Relaxed structures from a DFT study of Ti(NMe2)4 adsorbed on Ir(111), with a quarter layer of O in fcc hollows (2×2)

They can include metastable forms and reference structures, such as a clean host or a free molecule. Learned potentials proposed many of the starting structures, and made any amorphous part.

A slab (C8H24Ir64N4O4Ti), relaxed in r2SCAN+rVV10 with the first 32 atoms held:
105
Lattice="10.8437 0 0 -5.4218 9.3909 0 0 0 32" pbc="T T F"
Ir 0 1.565 5
Ir 2.711 1.565 5
Ir 5.422 1.565 5
Ir 8.133 1.565 5
Ir -1.355 3.913 5
Ir 1.355 3.913 5
Ir 4.066 3.913 5
Ir 6.777 3.913 5
Ir -2.711 6.261 5
Ir 0 6.261 5
Ir 2.711 6.261 5
Ir 5.422 6.261 5
Ir -4.066 8.608 5
Ir -1.355 8.608 5
Ir 1.355 8.608 5
Ir 4.066 8.608 5
Ir 1.355 0.783 7.213
Ir 4.066 0.783 7.213
Ir 6.777 0.783 7.213
Ir 9.488 0.783 7.213
Ir 0 3.13 7.213
Ir 2.711 3.13 7.213
Ir 5.422 3.13 7.213
Ir 8.133 3.13 7.213
Ir -1.355 5.478 7.213
Ir 1.355 5.478 7.213
Ir 4.066 5.478 7.213
Ir 6.777 5.478 7.213
Ir -2.711 7.826 7.213
Ir 0 7.826 7.213
Ir 2.711 7.826 7.213
Ir 5.422 7.826 7.213
Ir 1.351 2.343 9.409
Ir 4.063 2.346 9.377
Ir -1.347 2.367 9.42
Ir 6.788 2.354 9.395
Ir -2.7 4.69 9.386
Ir -0.013 4.685 9.411
Ir 2.709 4.688 9.376
Ir 5.418 4.688 9.372
Ir -1.361 7.036 9.409
Ir 1.356 7.043 9.375
Ir 4.083 7.038 9.399
Ir -4.064 7.051 9.395
Ir -5.399 9.382 9.412
Ir -2.725 9.383 9.41
Ir 0.003 9.385 9.37
Ir 2.717 9.388 9.371
Ir 0.054 1.594 11.643
Ir 2.657 1.591 11.628
Ir 5.479 1.591 11.612
Ir 8.082 1.579 11.594
Ir 6.75 3.84 11.571
Ir 1.35 3.865 11.63
Ir 4.062 3.907 11.556
Ir -2.625 6.304 11.591
Ir -0.016 6.293 11.618
Ir 2.764 6.29 11.616
Ir 5.354 6.275 11.571
Ir -1.335 8.576 11.606
Ir 1.364 8.61 11.553
Ir 4.057 8.552 11.602
Ir -1.408 3.932 11.775
Ir -4.056 8.552 11.79
O 4.106 0.823 12.844
O 9.476 0.775 12.841
O 1.401 5.507 12.857
O 6.791 5.474 12.883
N -1.737 4.153 13.908
N -3.994 8.139 13.925
H 7.275 3.061 14.022
H 5 7.08 14.059
H -0.632 8.319 14.076
H 0.05 3.096 14.348
Ti -2.811 6.187 14.344
H 4.875 8.832 14.31
H 3.006 0.099 14.388
H 8.724 2.111 14.383
H 5.583 4.337 14.434
H 0.202 4.863 14.406
H 1.381 0.779 14.55
C 8.258 3.094 14.49
C 5.496 7.951 14.487
C -0.456 4.03 14.624
C -3.431 9.267 14.689
H 0.614 7.411 14.931
C -0.384 7.864 15.032
N -1.367 6.87 15.421
C 5.635 4.712 15.454
H 8.126 3.302 15.558
H 5.577 7.812 15.569
H -0.647 3.992 15.701
H 4.707 5.264 15.66
N 6.79 5.566 15.663
H -0.32 8.663 15.785
H -3.437 9.012 15.757
H 5.661 3.851 16.138
H 0.054 5.995 16.701
C -0.99 6.332 16.716
H -1.611 5.486 17.003
C 6.761 6.078 17.023
H -3.375 6.891 17.166
H 5.758 6.459 17.261
H -1.071 7.103 17.496
H 6.98 5.286 17.755

A slab (C8H24Ir64N4O4Ti), relaxed in r2SCAN+rVV10 with the first 32 atoms held:
105
Lattice="10.8437 0 0 -5.4218 9.3909 0 0 0 32" pbc="T T F"
Ir 0 1.565 5
Ir 2.711 1.565 5
Ir 5.422 1.565 5
Ir 8.133 1.565 5
Ir -1.355 3.913 5
Ir 1.355 3.913 5
Ir 4.066 3.913 5
Ir 6.777 3.913 5
Ir -2.711 6.261 5
Ir 0 6.261 5
Ir 2.711 6.261 5
Ir 5.422 6.261 5
Ir -4.066 8.608 5
Ir -1.355 8.608 5
Ir 1.355 8.608 5
Ir 4.066 8.608 5
Ir 1.355 0.783 7.213
Ir 4.066 0.783 7.213
Ir 6.777 0.783 7.213
Ir 9.488 0.783 7.213
Ir 0 3.13 7.213
Ir 2.711 3.13 7.213
Ir 5.422 3.13 7.213
Ir 8.133 3.13 7.213
Ir -1.355 5.478 7.213
Ir 1.355 5.478 7.213
Ir 4.066 5.478 7.213
Ir 6.777 5.478 7.213
Ir -2.711 7.826 7.213
Ir 0 7.826 7.213
Ir 2.711 7.826 7.213
Ir 5.422 7.826 7.213
Ir -1.353 2.349 9.388
Ir 6.781 2.345 9.408
Ir 1.362 2.351 9.424
Ir 4.073 2.35 9.4
Ir -2.706 4.691 9.384
Ir -0.001 4.689 9.38
Ir 2.718 4.689 9.38
Ir 5.422 4.691 9.393
Ir -4.062 7.046 9.377
Ir -1.343 7.037 9.424
Ir 1.357 7.048 9.388
Ir 4.061 7.035 9.413
Ir -5.415 9.386 9.373
Ir -2.707 9.387 9.384
Ir 0.008 9.39 9.392
Ir 2.711 9.388 9.392
Ir 0.043 1.58 11.631
Ir 2.661 1.581 11.641
Ir 5.473 1.594 11.635
Ir 8.085 1.598 11.634
Ir -1.344 3.915 11.567
Ir 1.347 3.859 11.614
Ir 4.061 3.917 11.596
Ir 6.785 3.857 11.631
Ir -2.671 6.285 11.632
Ir -0.043 6.277 11.611
Ir 2.75 6.284 11.579
Ir 5.384 6.298 11.617
Ir -4.065 8.607 11.561
Ir -1.366 8.552 11.638
Ir 1.359 8.599 11.597
Ir 4.084 8.556 11.614
O 4.069 0.782 12.877
O 9.479 0.76 12.869
O 6.756 5.481 12.868
O 1.369 5.481 12.972
H 1.311 8.507 13.349
H 3.954 3.938 13.352
H 3.912 5.576 14.185
H 2.707 7.658 14.2
H 8.136 4.423 14.443
H 9.305 2.443 14.456
C 3.835 4.53 14.476
C 1.755 8.106 14.48
H 0.193 2.382 14.724
H -1.928 5.971 14.715
H 2.627 2.065 14.895
H 4.763 4.146 14.916
N -0.67 4.294 14.914
H -0.999 8.251 14.858
H 1.871 9.103 14.921
Ti 0.952 5.244 15.048
C -0.729 2.854 15.067
N 2.679 4.164 15.085
C -1.961 4.935 15.059
N 0.859 7.279 15.075
C -0.294 7.949 15.647
C 2.702 2.838 15.674
H -0.91 2.56 16.113
H -2.312 4.92 16.102
H 3.639 2.671 16.219
H 0.009 8.855 16.186
H -0.808 7.284 16.341
H 1.869 2.721 16.368
H 2.774 6.308 16.892
N 0.955 5.254 16.992
H -0.801 4.233 17.495
C 2.073 5.911 17.63
C 0.041 4.73 17.971
H 2.63 5.216 18.277
H 1.74 6.75 18.259
H 0.535 4.004 18.637
H -0.355 5.528 18.62

A slab (C8H24Ir64N4O4Ti), relaxed in rev-vdW-DF2 with the first 32 atoms held:
105
Lattice="10.9141 0 0 -5.4571 9.4519 0 0 0 32.208" pbc="T T F"
Ir 0 1.575 5.032
Ir 2.729 1.575 5.032
Ir 5.457 1.575 5.032
Ir 8.186 1.575 5.032
Ir -1.364 3.938 5.032
Ir 1.364 3.938 5.032
Ir 4.092 3.938 5.032
Ir 6.821 3.938 5.032
Ir -2.729 6.302 5.032
Ir 0 6.302 5.032
Ir 2.729 6.302 5.032
Ir 5.457 6.302 5.032
Ir -4.092 8.664 5.032
Ir -1.364 8.664 5.032
Ir 1.364 8.664 5.032
Ir 4.092 8.664 5.032
Ir 1.364 0.788 7.26
Ir 4.092 0.788 7.26
Ir 6.821 0.788 7.26
Ir 9.55 0.788 7.26
Ir 0 3.15 7.26
Ir 2.729 3.15 7.26
Ir 5.457 3.15 7.26
Ir 8.186 3.15 7.26
Ir -1.364 5.514 7.26
Ir 1.364 5.514 7.26
Ir 4.092 5.514 7.26
Ir 6.821 5.514 7.26
Ir -2.729 7.877 7.26
Ir 0 7.877 7.26
Ir 2.729 7.877 7.26
Ir 5.457 7.877 7.26
Ir 4.089 2.361 9.439
Ir -2.719 4.721 9.449
Ir 2.725 4.72 9.438
Ir 5.453 4.72 9.434
Ir 1.364 7.088 9.437
Ir 0.001 9.448 9.432
Ir 2.735 9.45 9.432
Ir -1.356 2.384 9.482
Ir 1.36 2.359 9.476
Ir 6.832 2.369 9.463
Ir -0.015 4.715 9.473
Ir -4.09 7.099 9.458
Ir -1.371 7.082 9.476
Ir 4.109 7.084 9.468
Ir -5.434 9.444 9.474
Ir -2.744 9.444 9.471
Ir 4.089 3.933 11.63
Ir 6.792 3.873 11.643
Ir 5.395 6.312 11.644
Ir 1.373 8.666 11.626
Ir 0.05 1.602 11.716
Ir 2.68 1.6 11.698
Ir 5.511 1.6 11.685
Ir 8.141 1.584 11.664
Ir 1.36 3.895 11.699
Ir -2.647 6.342 11.666
Ir -0.012 6.331 11.689
Ir 2.778 6.329 11.69
Ir -1.344 8.636 11.677
Ir 4.082 8.615 11.673
Ir -1.417 3.957 11.85
Ir -4.08 8.608 11.866
O 4.133 0.831 12.935
O 9.541 0.781 12.937
O 1.409 5.542 12.95
O 6.84 5.51 12.982
N -1.742 4.173 13.997
N -4.011 8.201 14.02
H 7.314 3.104 14.104
H 5.047 7.132 14.141
H -0.634 8.351 14.144
H 0.038 3.081 14.439
Ti -2.807 6.238 14.434
H 4.917 8.895 14.408
H 3.031 0.111 14.482
H 8.758 2.123 14.47
H 0.219 4.86 14.494
C 8.304 3.121 14.578
H 5.626 4.409 14.559
C 5.545 8.007 14.581
H 1.393 0.788 14.654
C -0.458 4.031 14.714
C -3.447 9.332 14.788
H 0.638 7.479 15.025
C -0.378 7.914 15.115
N -1.344 6.903 15.52
C 5.702 4.779 15.588
H 8.175 3.329 15.655
H 5.624 7.86 15.67
H -0.65 3.997 15.8
H 4.773 5.336 15.82
N 6.869 5.629 15.779
H -0.333 8.734 15.86
H -3.449 9.072 15.863
H 5.739 3.906 16.27
H 0.115 6.031 16.776
C -0.939 6.367 16.811
H -1.556 5.515 17.118
C 6.867 6.141 17.144
H -3.317 6.946 17.28
H 5.868 6.545 17.398
H -1.004 7.147 17.597
H 7.081 5.338 17.877

A slab (C8H24Ir64N4O4Ti), relaxed in vdW-DF2 with the first 32 atoms held:
105
Lattice="11.2731 0 0 -5.6365 9.7628 0 0 0 33.2672" pbc="T T F"
Ir 0 1.627 5.198
Ir 2.818 1.627 5.198
Ir 5.637 1.627 5.198
Ir 8.455 1.627 5.198
Ir -1.409 4.068 5.198
Ir 1.409 4.068 5.198
Ir 4.227 4.068 5.198
Ir 7.045 4.068 5.198
Ir -2.818 6.509 5.198
Ir 0 6.509 5.198
Ir 2.818 6.509 5.198
Ir 5.637 6.509 5.198
Ir -4.227 8.949 5.198
Ir -1.409 8.949 5.198
Ir 1.409 8.949 5.198
Ir 4.227 8.949 5.198
Ir 1.409 0.814 7.499
Ir 4.227 0.814 7.499
Ir 7.045 0.814 7.499
Ir 9.864 0.814 7.499
Ir 0 3.254 7.499
Ir 2.818 3.254 7.499
Ir 5.637 3.254 7.499
Ir 8.455 3.254 7.499
Ir -1.409 5.695 7.499
Ir 1.409 5.695 7.499
Ir 4.227 5.695 7.499
Ir 7.045 5.695 7.499
Ir -2.818 8.136 7.499
Ir 0 8.136 7.499
Ir 2.818 8.136 7.499
Ir 5.637 8.136 7.499
Ir 8.462 0.001 9.733
Ir 4.22 2.438 9.739
Ir 2.814 4.873 9.736
Ir 5.634 4.879 9.736
Ir 1.405 7.322 9.735
Ir 0.001 9.757 9.73
Ir 1.397 2.435 9.774
Ir -1.403 2.463 9.788
Ir 7.052 2.452 9.76
Ir -2.807 4.879 9.756
Ir -0.017 4.87 9.775
Ir -4.224 7.33 9.768
Ir -1.423 7.314 9.771
Ir 4.243 7.319 9.761
Ir -5.613 9.754 9.777
Ir -2.837 9.754 9.777
Ir 7.021 3.965 12.04
Ir 4.227 4.063 11.999
Ir 5.536 6.545 12.042
Ir 1.425 8.955 11.996
Ir 0.086 1.679 12.121
Ir 2.727 1.677 12.101
Ir 5.726 1.676 12.095
Ir 8.364 1.67 12.063
Ir 1.403 3.981 12.104
Ir -2.69 6.577 12.079
Ir -0.039 6.568 12.075
Ir 2.908 6.556 12.099
Ir -1.376 8.885 12.068
Ir 4.22 8.852 12.071
Ir -1.47 4.099 12.287
Ir -4.214 8.882 12.294
O 9.844 0.804 13.249
O 4.26 0.846 13.263
O 1.449 5.721 13.274
O 7.061 5.701 13.331
N -1.808 4.347 14.514
N -4.165 8.472 14.531
H 7.72 3.101 14.664
H 5.197 7.499 14.704
H -0.803 8.454 14.701
H 3.103 0.052 14.919
H 5.871 4.348 14.899
Ti -3.07 6.386 14.937
H 5.143 9.261 14.914
H 9.241 2.262 15.01
H 0.077 3.434 14.981
H 0.108 5.205 14.95
H 1.502 0.764 15.149
C 8.7 3.206 15.121
C 5.725 8.358 15.111
C -0.488 4.342 15.221
C -3.537 9.615 15.271
H 0.38 7.593 15.689
C -0.614 8.064 15.697
C 5.79 4.754 15.903
H 4.819 5.264 15.989
N -1.649 7.092 16.099
H 8.567 3.404 16.192
N 6.892 5.69 16.201
H 5.803 8.243 16.196
H -0.658 4.346 16.302
H -3.498 9.372 16.34
H -0.583 8.911 16.398
H 5.792 3.919 16.617
H -0.294 6.309 17.533
C -1.346 6.612 17.46
C 6.738 6.195 17.58
H -1.96 5.757 17.733
H 5.706 6.529 17.744
H -3.876 7.037 17.777
H -1.508 7.41 18.2
H 6.947 5.404 18.315
